Relaxed surfaces of BAsO4 (I-4)

Miller indices refer to the conventional cell with roughly a = 4.5 Å, c = 6.8 Å. A slab's termination, or an adsorbate's site, needn't be the most stable one. Unless it was free, the lattice is the bulk crystal's, which may come from another functional.

A (112) slab (5 As, 5 B and 20 O atoms), relaxed in r2SCAN with the first 12 atoms held:
30
Lattice="4.6537 0 0 0 6.3478 0 0 0 25.6746" pbc="T T F"
O 4.411 6.139 11.582
O 2.046 1.96 11.771
O 3.903 3.383 12.128
O 1.761 4.388 12.077
B 2.489 3.174 12.47
As 0.162 4.761 12.47
O 2.246 2.965 13.904
O 4.535 5.134 14.092
O 1.738 0.209 14.449
O 4.25 1.214 14.398
B 0.324 0 14.791
As 2.651 1.587 14.791
O 3.995 6.147 6.798
O 1.353 4.333 7.429
O 3.497 3.421 7.706
As 4.4 4.923 7.738
B 2.19 3.499 8.096
O 1.712 2.788 9.18
O 4.239 5.138 9.452
O 1.434 0.17 9.828
O 3.943 1.227 9.765
B 0.004 6.318 10.143
As 2.342 1.538 10.16
O 0.092 6.18 16.213
O 2.317 2.155 16.363
B 2.839 3.415 16.715
O 4.2 3.513 16.695
O 2.062 4.481 16.997
As 0.394 4.928 17.34
O 0.107 5.281 18.862

A (100) slab (5 As, 5 B and 20 O atoms), relaxed in r2SCAN:
30
Lattice="4.4886 0 0 0 6.8069 0 0 0 25.3332" pbc="T T F"
O 3.797 6.107 6.86
O 1.37 4.29 7.566
As 4.458 5.219 8.004
B 2.151 3.651 8.483
O 3.455 3.939 8.726
O 1.562 2.61 9.198
O 0.666 5.93 9.419
O 3.486 0.778 9.696
As 2.267 1.662 10.435
B 0.003 6.755 10.388
O 1.012 0.768 11.108
O 3.769 5.995 11.435
O 2.96 2.586 11.663
O 1.237 4.184 11.955
B 2.244 3.39 12.667
As 0 5.094 12.667
O 3.252 4.184 13.378
O 1.528 2.586 13.67
O 0.72 5.995 13.898
O 3.477 0.768 14.225
As 2.222 1.662 14.898
B 4.486 6.755 14.945
O 1.002 0.778 15.637
O 3.822 5.93 15.914
O 2.927 2.61 16.135
O 1.034 3.939 16.607
B 2.338 3.651 16.85
As 0.031 5.219 17.329
O 3.119 4.29 17.767
O 0.691 6.107 18.473
